Relaxed structures from a DFT study of the aqueous equilibrium [Fe(C6H6O7)(H2O)4]⁺ ⇌ [Fe(C6H5O7)(H2O)3] + H2O + H⁺; ligand, in any protonation state: citrate

They can include metastable forms and fragments. Learned potentials proposed many of the starting structures.

A dissolved species (6 C, 1 Fe, 14 H and 11 O atoms, charge +1, sextet), relaxed in B3LYP-D4 in a continuum of water:
32
pbc="F F F"
Fe 0.343 -1.278 0.929
O -0.288 -0.184 -0.433
C 0.088 1.162 -0.429
C 1.295 1.374 -1.41
C 1.194 0.449 -2.594
O 1.674 -0.677 -2.617
O 0.52 0.953 -3.62
C -1.098 2.044 -0.823
C -2.289 1.942 0.094
O -2.336 1.328 1.15
O -3.327 2.639 -0.36
C 0.641 1.513 0.984
O 0.958 0.476 1.69
O 0.802 2.679 1.338
H 2.227 1.12 -0.892
H 1.335 2.42 -1.737
H -0.797 3.103 -0.85
H -1.429 1.791 -1.842
O 2.104 -1.715 -0.117
O -0.374 -3.151 0.283
O 1.236 -2.183 2.636
O -1.494 -1.146 1.955
H 0.464 0.297 -4.343
H -4.076 2.567 0.264
H 2.458 -2.619 -0.105
H 2.054 -1.42 -1.063
H -1.051 -3.595 0.821
H 0.274 -3.83 0.032
H 0.806 -2.986 2.976
H 1.377 -1.606 3.405
H -1.443 -1.221 2.922
H -1.849 -0.246 1.756

A dissolved species (6 C, 1 Fe, 12 H and 10 O atoms, charge +1, sextet), relaxed in B3LYP-D4 in a continuum of water:
29
pbc="F F F"
Fe 0.042 0.766 1.237
O -0.411 -0.738 0.188
C 0.203 -0.699 -1.084
C -0.627 0.194 -2.029
C -0.961 1.558 -1.493
O -0.79 1.937 -0.327
O -1.5 2.353 -2.384
C 0.293 -2.116 -1.672
C 0.956 -3.145 -0.777
O 1.633 -4.063 -1.208
O 0.726 -3.04 0.53
C 1.621 -0.064 -0.9
O 1.724 0.664 0.168
O 2.516 -0.233 -1.721
H -1.594 -0.301 -2.224
H -0.131 0.312 -3.003
H -0.734 -2.476 -1.848
H 0.813 -2.101 -2.637
O -1.766 1.137 2.232
O 0.814 2.514 2.107
O 0.675 -0.305 2.894
H -1.737 3.215 -1.984
H 0.192 -2.212 0.7
H -2.096 0.432 2.817
H -2.519 1.414 1.683
H 0.179 3.194 2.387
H 1.522 2.978 1.628
H 0.527 0.069 3.779
H 0.43 -1.245 2.94

A dissolved species (6 C, 1 Fe, 16 H and 12 O atoms, charge +1, sextet), relaxed in B3LYP-D4 in a continuum of water:
35
pbc="F F F"
Fe 0.932 -0.922 1.776
O -0.86 1.835 -2.502
C -1.171 0.87 -1.517
C -1.35 -0.535 -2.169
C -0.097 -1.033 -2.839
O 0.811 -1.613 -2.257
O -0.043 -0.772 -4.138
C -2.494 1.251 -0.848
C -2.431 2.545 -0.077
O -3.637 3.084 0.109
O -1.411 3.044 0.364
C -0.008 0.779 -0.507
O -0.24 0.083 0.542
O 1.078 1.303 -0.803
H -2.16 -0.458 -2.905
H -1.63 -1.258 -1.392
H -2.803 0.468 -0.138
H -3.282 1.317 -1.612
O 2.666 -0.063 0.822
O 2.45 -2.047 2.768
O 0.945 -2.43 0.31
O 1.236 0.774 3.023
O -0.384 -1.612 2.869
H 0.094 2.022 -2.432
H 0.799 -1.1 -4.511
H -3.558 3.891 0.654
H 2.278 0.552 0.141
H 3.198 -0.709 0.33
H 2.223 -2.361 3.659
H 3.329 -1.637 2.841
H 0.871 -2.114 -0.631
H 1.703 -3.035 0.342
H 2.13 1.156 3.013
H 0.995 0.663 3.958
H -0.179 -1.938 3.759

A dissolved species (6 C, 1 Fe, 12 H and 10 O atoms, charge +1, sextet), relaxed in B3LYP-D4 in a continuum of water:
29
pbc="F F F"
Fe 0.621 -1.593 -0.243
O 0.172 0.218 0.754
C -0.139 1.186 -0.274
C -0.921 2.357 0.329
C -2.152 1.917 1.078
O -2.242 0.829 1.635
O -3.113 2.825 1.113
C 1.187 1.689 -0.862
C 2.185 0.662 -1.389
O 2.029 -0.596 -1.07
O 3.138 1.039 -2.065
C -0.967 0.451 -1.371
O -0.77 -0.83 -1.415
O -1.706 1.068 -2.127
H -0.277 2.879 1.057
H -1.184 3.079 -0.453
H 0.976 2.402 -1.671
H 1.717 2.248 -0.074
O -0.887 -2.597 0.811
O 1.875 -2.159 1.327
O 0.925 -3.29 -1.368
H -0.641 0.133 1.318
H -3.86 2.506 1.657
H -0.81 -2.713 1.773
H -1.789 -2.272 0.646
H 1.492 -2.307 2.209
H 2.649 -1.584 1.459
H 1.785 -3.391 -1.812
H 0.707 -4.152 -0.972

A dissolved species (6 C, 1 Fe, 14 H and 11 O atoms, charge +1, sextet), relaxed in B3LYP-D4 in a continuum of water:
32
pbc="F F F"
Fe -1.823 0.009 0.764
O 1.344 1.193 0.068
C 1.319 0.104 -0.857
C 0.531 0.55 -2.103
C -0.872 1.11 -1.916
O -1.66 0.523 -1.053
O -1.263 2.041 -2.614
C 2.754 -0.229 -1.302
C 3.641 -0.661 -0.159
O 4.763 -1.309 -0.461
O 3.392 -0.414 1.011
C 0.671 -1.166 -0.227
O -0.162 -0.986 0.753
O 0.962 -2.275 -0.662
H 1.122 1.309 -2.633
H 0.432 -0.316 -2.778
H 2.751 -0.994 -2.089
H 3.208 0.679 -1.733
O -3.637 1.039 1.122
O -0.913 1.794 1.35
O -3.074 -1.598 0.263
O -1.987 -0.631 2.767
H 1.975 0.951 0.775
H 4.856 -1.466 -1.418
H -3.58 1.852 1.652
H -4.374 0.523 1.491
H -0.012 1.729 0.925
H -0.764 1.875 2.307
H -3.003 -1.903 -0.658
H -2.979 -2.39 0.819
H -2.461 -0.052 3.388
H -1.159 -0.89 3.208

A dissolved species (6 C, 1 Fe, 16 H and 12 O atoms, charge +1, sextet), relaxed in B3LYP-D4 in a continuum of water:
35
pbc="F F F"
Fe 0.369 1.205 2.364
O 0.843 -1.226 -0.693
C -0.379 -0.975 -1.37
C -1.536 -1.348 -0.437
C -1.515 -0.631 0.899
O -0.905 0.5 0.942
O -2.066 -1.157 1.886
C -0.482 -1.848 -2.644
C 0.69 -1.714 -3.591
O 1.807 -1.372 -3.235
O 0.487 -2.033 -4.865
C -0.516 0.502 -1.801
O 0.616 1.209 -1.731
O -1.55 0.959 -2.24
H -1.514 -2.431 -0.253
H -2.494 -1.122 -0.931
H -1.426 -1.645 -3.167
H -0.505 -2.905 -2.33
O 1.461 -0.532 1.864
O -0.954 2.861 2.49
O -0.817 0.189 3.755
O 1.377 2.201 0.792
O 1.53 1.817 3.661
H 1.564 -1.212 -1.356
H -0.439 -2.274 -5.048
H 0.464 2.092 -2.123
H 2.419 -0.475 2.009
H 1.323 -0.794 0.915
H -1.524 2.993 1.714
H -0.536 3.72 2.669
H -0.34 -0.368 4.392
H -1.417 -0.412 3.219
H 1.226 1.778 -0.08
H 2.34 2.266 0.902
H 2.397 2.181 3.421

A dissolved species (6 C, 1 Fe, 14 H and 11 O atoms, charge +1, sextet), relaxed in B3LYP-D4 in a continuum of water:
32
pbc="F F F"
Fe 1.493 0.292 -1.202
O -0.159 -0.146 1.799
C -1.296 0.037 0.954
C -1.475 1.546 0.708
C -0.289 2.343 0.185
O 0.448 1.806 -0.752
O -0.083 3.483 0.591
C -2.559 -0.475 1.669
C -2.503 -1.952 1.981
O -3.652 -2.576 2.224
O -1.458 -2.58 2.053
C -1.133 -0.724 -0.398
O 0.076 -0.964 -0.806
O -2.13 -1.07 -1.022
H -1.8 2.014 1.647
H -2.289 1.683 -0.024
H -2.653 0.051 2.634
H -3.459 -0.244 1.085
O 2.61 -1.421 -1.722
O 1.003 0.506 -3.23
O 2.259 0.256 0.741
O 3.25 1.374 -1.682
H -0.159 -1.083 2.079
H -4.422 -1.989 2.117
H 3.574 -1.386 -1.598
H 2.312 -2.263 -1.338
H 1.087 1.401 -3.601
H 1.452 -0.091 -3.853
H 2.861 -0.484 0.926
H 1.445 0.108 1.299
H 3.919 1.444 -0.979
H 3.727 1.104 -2.485

A dissolved species (6 C, 1 Fe, 14 H and 11 O atoms, charge +1, sextet), relaxed in B3LYP-D4 in a continuum of water:
32
pbc="F F F"
Fe -1.19 -0.758 0.83
O 0.165 0.365 0.231
C 0.757 0.083 -1.005
C 0.978 1.379 -1.787
C -0.284 2.151 -2.078
O -0.027 3.356 -2.578
O -1.426 1.747 -1.919
C 2.112 -0.675 -0.78
C 2.764 -0.236 0.504
O 3.584 0.799 0.372
O 2.553 -0.769 1.586
C -0.155 -0.919 -1.771
O -1.024 -1.512 -1.016
O 0.006 -1.147 -2.968
H 1.456 1.165 -2.756
H 1.668 2.035 -1.237
H 2.782 -0.511 -1.633
H 1.913 -1.749 -0.679
O -1.416 0.295 2.662
O -2.777 0.421 0.072
O 0.16 -2.099 1.718
O -2.674 -2.152 1.389
H -0.616 0.75 2.976
H -2.544 -2.699 2.182
H 1.072 -1.707 1.747
H -2.381 0.953 -0.659
H -0.863 3.818 -2.782
H -3.598 -1.85 1.408
H -0.041 -2.426 2.61
H -1.747 -0.217 3.42
H -3.158 1.057 0.7
H 3.949 1.052 1.243

A dissolved species (6 C, 1 Fe, 12 H and 10 O atoms, charge +1, sextet), relaxed in B3LYP-D4 in a continuum of water:
29
pbc="F F F"
Fe 0.443 1.03 -1.027
O 0.292 -0.723 -0.355
C -0.893 -0.907 0.391
C -0.673 -0.401 1.835
C -0.102 0.985 1.942
O 0.34 1.659 1.003
O -0.083 1.451 3.167
C -1.291 -2.393 0.387
C -0.185 -3.366 0.761
O -0.402 -4.413 1.347
O 1.047 -3.059 0.369
C -2.008 -0.048 -0.28
O -1.543 0.909 -1.023
O -3.198 -0.26 -0.076
H -1.607 -0.44 2.415
H 0.044 -1.062 2.352
H -1.601 -2.668 -0.635
H -2.145 -2.567 1.052
O 0.554 0.706 -3.081
O 2.531 0.972 -0.981
O 0.454 3.097 -1.395
H 0.324 2.341 3.195
H 1.037 -2.147 -0.047
H 1.331 1.05 -3.554
H -0.225 0.957 -3.607
H 2.938 0.374 -0.332
H 3.004 1.82 -0.913
H 0.762 3.692 -0.69
H 0.854 3.414 -2.222

A dissolved species (6 C, 1 Fe, 16 H and 12 O atoms, charge +1, sextet), relaxed in B3LYP-D4 in a continuum of water:
35
pbc="F F F"
Fe 0.207 1.165 -1.286
O -0.16 -0.334 -0.283
C 0.32 -1.19 0.712
C -0.58 -2.451 0.767
C -2.086 -2.257 0.746
O -2.563 -1.241 0.034
O -2.852 -3.028 1.3
C 0.416 -0.425 2.069
C -0.896 0.119 2.579
O -1.564 -0.602 3.474
O -1.387 1.179 2.214
C 1.793 -1.673 0.406
O 2.446 -1.04 -0.482
O 2.219 -2.624 1.08
H -0.365 -3.057 -0.13
H -0.329 -3.064 1.639
H 0.855 -1.1 2.815
H 1.088 0.43 1.923
O 0.656 2.88 -2.474
O 1.265 -0.017 -2.644
O 2.065 1.596 -0.402
O -1.507 1.03 -2.492
O -0.771 2.439 -0.018
H -1.796 -0.705 -0.308
H -1.095 -1.419 3.719
H 1.598 3.097 -2.576
H 0.272 2.905 -3.366
H 1.801 -0.587 -2.026
H 1.891 0.438 -3.231
H 2.01 2.023 0.469
H 2.444 0.688 -0.256
H -2.34 1.292 -2.065
H -1.672 0.159 -2.894
H -0.433 3.34 0.109
H -0.95 2.034 0.879

A dissolved species (6 C, 1 Fe, 14 H and 11 O atoms, charge +1, sextet), relaxed in B3LYP-D4 in a continuum of water:
32
pbc="F F F"
Fe -1.121 -0.625 0.917
O 0.217 0.419 0.158
C 0.75 0.018 -1.074
C 0.904 1.226 -2.001
C -0.383 1.94 -2.322
O -0.172 3.085 -2.965
O -1.51 1.54 -2.071
C 2.13 -0.682 -0.839
C 2.894 0.016 0.256
O 2.753 -0.588 1.448
O 3.561 1.022 0.114
C -0.177 -1.074 -1.683
O -1.018 -1.577 -0.836
O -0.054 -1.441 -2.849
H 1.346 0.915 -2.961
H 1.602 1.951 -1.558
H 2.723 -0.66 -1.762
H 1.962 -1.725 -0.542
O -1.283 0.601 2.642
O -2.744 0.458 0.11
O 0.25 -1.887 1.902
O -2.579 -1.957 1.682
H -0.471 1.069 2.9
H -2.412 -2.408 2.527
H 1.157 -1.51 1.883
H -2.387 0.901 -0.697
H -1.026 3.507 -3.184
H -3.499 -1.647 1.712
H 0.067 -2.134 2.823
H -1.61 0.168 3.449
H -3.093 1.163 0.68
H 3.226 -0.086 2.14

A dissolved species with 12 outer waters (6 C, 1 Fe, 38 H and 23 O atoms, charge +1, sextet), relaxed in B3LYP-D4 in a continuum of water:
68
pbc="F F F"
Fe 0.189 -0.496 0.248
O -0.399 0.76 -1.036
C 0.007 2.096 -0.935
C 1.161 2.377 -1.966
C 1.028 1.409 -3.113
O 1.719 0.387 -3.179
O 0.107 1.703 -3.994
C -1.176 3.03 -1.203
C -2.365 2.837 -0.295
O -2.351 2.195 0.752
O -3.439 3.468 -0.726
C 0.611 2.312 0.478
O 0.747 1.239 1.174
O 0.984 3.429 0.856
H 2.138 2.21 -1.499
H 1.106 3.412 -2.325
H -0.858 4.08 -1.099
H -1.51 2.909 -2.244
O 2.05 -0.651 -0.705
O -0.576 -2.171 -0.633
O 1.199 -1.56 1.747
O -1.628 -0.394 1.299
H -0.165 0.882 -4.551
H -4.223 3.355 -0.095
H 2.487 -1.532 -0.646
H 2.056 -0.344 -1.643
H -1.029 -2.812 -0.008
H 0.03 -2.714 -1.227
H 0.65 -2.088 2.388
H 1.851 -1.016 2.272
H -1.615 -0.496 2.288
H -1.947 0.522 1.13
O 1.333 -2.037 -4.396
H 1.578 -1.153 -4.037
H 2.029 -2.265 -5.032
O -2.127 -0.591 -2.659
H -1.92 -1.426 -2.205
H -1.562 0.049 -2.164
O -0.874 -0.409 -5.087
H -0.179 -1.101 -5.056
H -1.407 -0.569 -4.266
O -0.427 -2.951 3.349
H -0.875 -2.177 3.772
H -0.088 -3.509 4.066
O 2.811 -3.157 0.018
H 2.319 -2.84 0.806
H 3.708 -3.358 0.323
O -1.483 -0.578 3.982
H -2.23 -0.311 4.539
H -0.769 0.111 4.095
O -5.58 3.274 0.784
H -5.879 2.356 0.891
H -5.442 3.593 1.691
O 0.504 1.204 3.947
H 0.55 1.332 2.972
H 1.327 0.714 4.127
O 3.356 2.547 2.278
H 3.586 3.127 3.019
H 2.535 2.931 1.902
O 1.028 -3.611 -2.135
H 1.817 -3.563 -1.559
H 1.236 -3.085 -2.942
O 2.948 -0.059 3.127
H 3.139 0.853 2.791
H 3.807 -0.45 3.346
O -1.675 -3.868 1.08
H -1.301 -3.599 1.953
H -2.634 -3.761 1.167

A dissolved species with 12 outer waters (6 C, 1 Fe, 40 H and 24 O atoms, charge +1, sextet), relaxed in B3LYP-D4 in a continuum of water:
71
pbc="F F F"
Fe 0.781 0.106 1.231
O -1.661 2.059 -3.2
C -1.859 1.497 -1.914
C -2.518 0.096 -2.048
C -1.675 -0.873 -2.836
O -0.616 -1.327 -2.391
O -2.139 -1.189 -4.016
C -2.816 2.384 -1.109
C -2.305 3.776 -0.832
O -3.265 4.626 -0.525
O -1.121 4.094 -0.864
C -0.489 1.35 -1.213
O -0.538 0.983 0.01
O 0.543 1.543 -1.875
H -3.493 0.224 -2.533
H -2.668 -0.328 -1.046
H -3.027 1.919 -0.133
H -3.777 2.454 -1.638
O 2.348 0.71 -0.046
O 2.197 -0.942 2.274
O 0.494 -1.623 0.033
O 1.178 1.941 2.165
O -0.541 -0.336 2.526
H -0.698 2.068 -3.355
H -1.553 -1.871 -4.504
H -2.891 5.537 -0.29
H 1.906 1.045 -0.865
H 3.038 0.034 -0.317
H 1.871 -1.503 3.024
H 3.187 -0.945 2.232
H 0.034 -1.434 -0.824
H 1.276 -2.184 -0.218
H 1.27 2.698 1.516
H 0.429 2.176 2.768
H -0.247 -0.979 3.205
O 2.466 -3.145 -0.989
H 2.156 -3.145 -1.929
H 2.569 -4.073 -0.733
O -1.562 -3.338 0.941
H -0.8 -2.81 0.621
H -2.203 -2.645 1.222
O 4.89 -1.011 2.113
H 5.355 -0.226 2.443
H 5.305 -1.764 2.564
O -1.038 2.012 3.762
H -1.793 2.458 3.348
H -1.033 1.098 3.374
O 1.427 -2.744 -3.516
H 0.722 -2.161 -3.145
H 2.059 -2.139 -3.938
O -0.521 -4.442 3.198
H -0.92 -4.081 2.361
H 0.031 -5.186 2.916
O 4.234 -1.067 -0.617
H 4.599 -1.13 0.291
H 3.713 -1.893 -0.743
O -2.389 7.034 0.068
H -1.419 7.066 0.07
H -2.647 7.308 0.964
O 0.796 -2.272 4.101
H 0.366 -3.128 3.828
H 0.934 -2.321 5.058
O -2.992 -1.07 1.694
H -2.118 -0.736 2.034
H -3.564 -1.123 2.474
O 1.361 3.945 0.419
H 2.022 3.716 -0.253
H 0.508 3.959 -0.064
O -0.747 -2.981 -5.292
H -0.543 -2.712 -6.202
H 0.122 -3.04 -4.835
